Relaxed structures: P63/mmc BN(0001) on Pm-3m BaSnO3(110)

14 cells of BN(0001) on 3 of BaSnO3(110), with [1-100] along [001]; the film is strained by −0.1% and −4.9% in the plane and −1.4% along its normal. The learned potential PET-MAD placed the film on the substrate, for up to three pairs of terminations. DFT then relaxed up to 6 Å on each side of the interface, with the rest of the substrate held and the rest of the film rigid, and the same atoms of each slab alone.

The interface (84 B, 21 Ba, 84 N, 63 O and 21 Sn atoms), relaxed in r2SCAN+rVV10:
273
Lattice="4.1233 0 0 0 17.4936 0 0 0 51.84" pbc="T T F"
O 2.063 4.47 6.708
O 2.063 10.302 6.708
O 2.063 16.133 6.708
Ba 0.001 5.684 7.716
Ba 0.001 11.515 7.716
Ba 0.001 17.346 7.716
O 0.001 2.621 7.86
O 0.001 8.452 7.86
O 0.001 14.284 7.86
Sn 2.063 2.974 7.957
Sn 2.063 8.805 7.957
Sn 2.063 14.636 7.957
O 2.062 1.304 9.155
O 2.062 7.136 9.155
O 2.062 12.967 9.155
O 2.058 4.23 9.528
O 2.058 10.061 9.528
O 2.058 15.892 9.528
O 4.123 0.017 10.787
Ba 4.121 2.889 10.838
Sn 2.061 5.826 10.791
O 4.123 5.848 10.787
Ba 4.121 8.72 10.838
Sn 2.061 11.657 10.791
O 4.123 11.679 10.787
Ba 4.121 14.551 10.838
Sn 2.061 17.488 10.791
O 2.062 1.458 12.26
O 2.062 4.373 12.26
O 2.062 7.289 12.26
O 2.062 10.205 12.26
O 2.062 13.12 12.26
O 2.062 16.036 12.26
Ba 0 0 13.718
O 0 2.916 13.718
Sn 2.062 2.916 13.718
Ba 0 5.831 13.718
O 0 8.747 13.718
Sn 2.062 8.747 13.718
Ba 0 11.662 13.718
O 0 14.578 13.718
Sn 2.062 14.578 13.718
O 2.062 1.458 15.176
O 2.062 4.373 15.176
O 2.062 7.289 15.176
O 2.062 10.205 15.176
O 2.062 13.12 15.176
O 2.062 16.036 15.176
O 0 0 16.634
Sn 2.062 0 16.634
Ba 0 2.916 16.634
O 0 5.831 16.634
Sn 2.062 5.831 16.634
Ba 0 8.747 16.634
O 0 11.662 16.634
Sn 2.062 11.662 16.634
Ba 0 14.578 16.634
O 2.062 1.458 18.091
O 2.062 4.373 18.091
O 2.062 7.289 18.091
O 2.062 10.205 18.091
O 2.062 13.12 18.091
O 2.062 16.036 18.091
Ba 0 0 19.549
O 0 2.916 19.549
Sn 2.062 2.916 19.549
Ba 0 5.831 19.549
O 0 8.747 19.549
Sn 2.062 8.747 19.549
Ba 0 11.662 19.549
O 0 14.578 19.549
Sn 2.062 14.578 19.549
O 2.062 1.458 21.007
O 2.062 4.373 21.007
O 2.062 7.289 21.007
O 2.062 10.205 21.007
O 2.062 13.12 21.007
O 2.062 16.036 21.007
O 4.123 0.045 22.442
Ba 4.122 2.877 22.43
Ba 0.019 8.748 22.445
Ba 0.003 14.578 22.425
O 0.006 5.849 22.469
Sn 2.066 5.831 22.462
O 0.01 11.686 22.473
Sn 2.071 11.665 22.478
Sn 2.061 17.491 22.49
O 2.062 15.887 23.701
O 2.061 4.268 23.767
O 2.099 10.113 23.789
O 2.053 1.317 24.117
O 2.084 7.163 24.074
O 2.065 12.994 24.098
Sn 2.052 2.97 25.288
O 0.05 8.581 25.266
Sn 2.115 8.786 25.33
Sn 2.067 14.668 25.28
O 4.112 2.734 25.386
Ba 4.106 5.795 25.449
O 0.006 14.358 25.367
Ba 0 11.623 25.491
Ba 0.011 17.428 25.793
O 2.045 4.523 26.502
O 2.043 10.362 26.532
O 2.074 16.151 26.518
N 2.498 8.391 27.895
B 1.856 9.791 27.967
B 1.863 4.588 28.088
B 3.903 8.416 28.146
B 1.85 7.145 28.248
N 0.447 7.146 28.262
N 0.431 9.664 28.281
N 0.44 4.627 28.405
N 2.512 5.906 28.407
B 3.901 5.881 28.449
N 2.519 3.359 28.624
B 3.908 3.386 28.624
B 3.894 10.849 28.692
N 0.461 2.121 28.776
B 1.861 2.134 28.812
N 2.509 10.838 28.828
N 0.457 12.117 28.788
B 1.858 12.085 28.923
N 2.525 0.866 28.95
B 3.92 0.885 28.976
N 2.522 13.353 29.047
B 3.919 13.357 29.006
N 0.461 17.118 29.047
N 0.461 14.609 29.123
B 1.861 17.104 29.108
B 1.857 14.611 29.166
B 3.913 15.862 29.184
N 2.525 15.862 29.306
B 2.625 5.94 31.808
N 4.018 5.939 31.794
B 0.563 7.191 31.794
N 1.956 7.192 31.787
N 4.021 8.442 31.836
B 0.563 4.691 31.878
N 1.955 4.692 31.89
B 2.627 8.441 31.86
B 2.624 3.446 31.982
N 4.018 3.442 31.978
B 0.567 9.687 31.953
N 1.959 9.686 31.98
B 0.561 2.196 32.087
N 1.954 2.196 32.089
B 2.628 10.933 32.059
N 4.022 10.936 32.053
B 2.623 0.948 32.185
N 4.017 0.945 32.178
B 0.565 12.182 32.156
N 1.958 12.183 32.161
B 2.624 13.432 32.232
N 4.018 13.431 32.234
B 0.56 14.683 32.276
N 1.953 14.683 32.288
B 2.622 15.936 32.281
N 4.016 15.936 32.283
B 0.561 17.188 32.252
N 1.954 17.191 32.261
N 2.529 0.936 35.373
B 3.921 0.936 35.374
N 0.467 2.185 35.373
B 1.86 2.186 35.374
N 2.529 3.435 35.373
B 3.921 3.435 35.374
N 0.467 4.684 35.373
B 1.86 4.685 35.374
N 2.529 5.934 35.373
B 3.921 5.934 35.374
N 0.467 7.184 35.373
B 1.86 7.184 35.374
N 2.529 8.433 35.373
B 3.921 8.433 35.374
N 0.467 9.683 35.373
B 1.86 9.683 35.374
N 2.529 10.932 35.373
B 3.921 10.932 35.374
N 0.467 12.182 35.373
B 1.86 12.182 35.374
N 2.529 13.431 35.373
B 3.921 13.431 35.374
N 0.467 14.681 35.373
B 1.86 14.681 35.374
N 2.529 15.93 35.373
B 3.921 15.93 35.374
N 0.467 17.18 35.373
B 1.86 17.18 35.374
B 2.532 0.934 38.566
N 3.924 0.934 38.566
B 0.47 2.183 38.566
N 1.863 2.183 38.566
B 2.532 3.433 38.566
N 3.924 3.433 38.566
B 0.47 4.683 38.566
N 1.863 4.682 38.566
B 2.532 5.932 38.566
N 3.924 5.932 38.566
B 0.47 7.182 38.566
N 1.863 7.181 38.566
B 2.532 8.431 38.566
N 3.924 8.431 38.566
B 0.47 9.681 38.566
N 1.863 9.68 38.566
B 2.532 10.93 38.566
N 3.924 10.93 38.566
B 0.47 12.18 38.566
N 1.863 12.18 38.566
B 2.532 13.429 38.566
N 3.924 13.429 38.566
B 0.47 14.679 38.566
N 1.863 14.679 38.566
B 2.532 15.928 38.566
N 3.924 15.928 38.566
B 0.47 17.178 38.566
N 1.863 17.178 38.566
N 2.496 0.916 41.84
B 3.889 0.916 41.84
N 0.434 2.165 41.84
B 1.827 2.165 41.84
N 2.496 3.415 41.84
B 3.889 3.415 41.84
N 0.434 4.664 41.84
B 1.827 4.664 41.84
N 2.496 5.914 41.84
B 3.889 5.914 41.84
N 0.434 7.163 41.84
B 1.827 7.163 41.84
N 2.496 8.413 41.84
B 3.889 8.413 41.84
N 0.434 9.662 41.84
B 1.827 9.663 41.84
N 2.496 10.912 41.84
B 3.889 10.912 41.84
N 0.434 12.162 41.84
B 1.827 12.162 41.84
N 2.496 13.411 41.84
B 3.889 13.411 41.84
N 0.434 14.661 41.84
B 1.827 14.661 41.84
N 2.496 15.91 41.84
B 3.889 15.91 41.84
N 0.434 17.16 41.84
B 1.827 17.16 41.84
B 2.568 0.932 45.138
N 3.96 0.932 45.135
B 0.506 2.182 45.138
N 1.899 2.182 45.135
B 2.568 3.431 45.138
N 3.96 3.431 45.135
B 0.506 4.681 45.138
N 1.899 4.681 45.135
B 2.568 5.931 45.138
N 3.96 5.93 45.135
B 0.506 7.18 45.138
N 1.899 7.18 45.135
B 2.568 8.43 45.138
N 3.96 8.43 45.135
B 0.506 9.679 45.138
N 1.899 9.679 45.135
B 2.568 10.929 45.138
N 3.96 10.929 45.135
B 0.506 12.178 45.138
N 1.899 12.178 45.135
B 2.568 13.428 45.138
N 3.96 13.428 45.135
B 0.506 14.677 45.138
N 1.899 14.677 45.135
B 2.568 15.927 45.138
N 3.96 15.927 45.135
B 0.506 17.176 45.138
N 1.899 17.176 45.135

The strained slab of P63/mmc BN(0001) alone (84 B and 84 N atoms), relaxed in r2SCAN+rVV10:
168
Lattice="4.1233 0 0 0 17.4936 0 0 0 30.24" pbc="T T F"
B 3.958 0.921 6.949
B 1.897 2.17 6.949
B 3.958 3.42 6.949
B 1.897 4.67 6.949
B 3.958 5.919 6.949
B 1.897 7.168 6.949
B 3.958 8.418 6.949
B 1.897 9.668 6.949
B 3.958 10.917 6.949
B 1.897 12.167 6.949
B 3.958 13.416 6.949
B 1.897 14.666 6.949
B 3.958 15.915 6.949
B 1.897 17.165 6.949
N 2.566 0.921 6.952
N 0.504 2.17 6.952
N 2.566 3.42 6.952
N 0.504 4.669 6.952
N 2.566 5.919 6.952
N 0.504 7.168 6.952
N 2.566 8.418 6.952
N 0.504 9.668 6.952
N 2.566 10.917 6.952
N 0.504 12.167 6.952
N 2.566 13.416 6.952
N 0.504 14.666 6.952
N 2.566 15.915 6.952
N 0.504 17.165 6.952
B 2.626 0.945 10.25
N 4.019 0.945 10.25
B 0.565 2.195 10.25
N 1.957 2.195 10.25
B 2.626 3.444 10.25
N 4.019 3.444 10.25
B 0.565 4.694 10.25
N 1.957 4.694 10.25
B 2.626 5.943 10.25
N 4.019 5.943 10.25
B 0.565 7.193 10.25
N 1.957 7.193 10.25
B 2.626 8.442 10.25
N 4.019 8.442 10.25
B 0.565 9.692 10.25
N 1.957 9.692 10.25
B 2.626 10.941 10.25
N 4.019 10.941 10.25
B 0.565 12.191 10.25
N 1.957 12.191 10.25
B 2.626 13.441 10.25
N 4.019 13.44 10.25
B 0.565 14.69 10.25
N 1.957 14.69 10.25
B 2.626 15.94 10.25
N 4.019 15.94 10.25
B 0.565 17.189 10.25
N 1.957 17.189 10.25
N 2.591 0.937 13.526
B 3.984 0.938 13.527
N 0.53 2.187 13.526
B 1.922 2.187 13.527
N 2.591 3.437 13.526
B 3.984 3.437 13.527
N 0.53 4.686 13.526
B 1.922 4.686 13.527
N 2.591 5.936 13.526
B 3.984 5.936 13.527
N 0.53 7.185 13.526
B 1.922 7.185 13.527
N 2.591 8.435 13.526
B 3.984 8.435 13.527
N 0.53 9.684 13.526
B 1.922 9.684 13.527
N 2.591 10.934 13.526
B 3.984 10.934 13.527
N 0.53 12.183 13.526
B 1.922 12.184 13.527
N 2.591 13.433 13.526
B 3.984 13.433 13.527
N 0.53 14.682 13.526
B 1.922 14.683 13.527
N 2.591 15.932 13.526
B 3.984 15.932 13.527
N 0.53 17.181 13.526
B 1.922 17.182 13.527
B 2.594 0.936 16.719
N 3.987 0.935 16.718
B 0.533 2.185 16.719
N 1.925 2.185 16.718
B 2.594 3.435 16.719
N 3.987 3.434 16.718
B 0.533 4.684 16.719
N 1.925 4.684 16.718
B 2.594 5.934 16.719
N 3.987 5.934 16.718
B 0.533 7.183 16.719
N 1.925 7.183 16.718
B 2.594 8.433 16.719
N 3.987 8.433 16.718
B 0.533 9.682 16.719
N 1.925 9.682 16.718
B 2.594 10.932 16.719
N 3.987 10.932 16.718
B 0.533 12.181 16.719
N 1.925 12.181 16.718
B 2.594 13.431 16.719
N 3.987 13.431 16.718
B 0.533 14.681 16.719
N 1.925 14.68 16.718
B 2.594 15.93 16.719
N 3.987 15.93 16.718
B 0.533 17.18 16.719
N 1.925 17.18 16.718
N 2.558 0.917 19.993
B 3.951 0.917 19.992
N 0.497 2.167 19.993
B 1.889 2.167 19.992
N 2.558 3.416 19.993
B 3.951 3.417 19.992
N 0.497 4.666 19.993
B 1.889 4.666 19.992
N 2.558 5.915 19.993
B 3.951 5.916 19.992
N 0.497 7.165 19.993
B 1.889 7.165 19.992
N 2.558 8.415 19.993
B 3.951 8.415 19.992
N 0.497 9.664 19.993
B 1.889 9.664 19.992
N 2.558 10.914 19.993
B 3.951 10.914 19.992
N 0.497 12.163 19.993
B 1.889 12.163 19.992
N 2.558 13.413 19.993
B 3.951 13.413 19.992
N 0.497 14.662 19.993
B 1.889 14.662 19.992
N 2.558 15.912 19.993
B 3.951 15.912 19.992
N 0.497 17.161 19.993
B 1.889 17.162 19.992
B 2.63 0.934 23.291
N 4.023 0.934 23.287
B 0.569 2.184 23.291
N 1.961 2.183 23.287
B 2.63 3.433 23.291
N 4.023 3.433 23.287
B 0.569 4.683 23.291
N 1.961 4.683 23.287
B 2.63 5.932 23.291
N 4.023 5.932 23.287
B 0.569 7.182 23.291
N 1.961 7.182 23.287
B 2.63 8.431 23.291
N 4.023 8.431 23.287
B 0.569 9.681 23.291
N 1.961 9.681 23.287
B 2.63 10.93 23.291
N 4.023 10.93 23.287
B 0.569 12.18 23.291
N 1.961 12.18 23.287
B 2.63 13.43 23.291
N 4.023 13.429 23.287
B 0.569 14.679 23.291
N 1.961 14.679 23.287
B 2.63 15.929 23.291
N 4.023 15.928 23.287
B 0.569 17.178 23.291
N 1.961 17.178 23.287
